Relaxed crystal structures

Mg4TeSe3 (R-3m), relaxed in r2SCAN+rVV10:
{"group": "R-3m", "cell": {"a": 3.942, "c": 38.65}, "sites": [["Te", "3a", 0, 0, 0], ["Se", "3b", 0, 0, 0.5], ["Se", "6c", 0, 0, 0.2472], ["Mg", "6c", 0, 0, 0.3793], ["Mg", "6c", 0, 0, 0.1264]]}
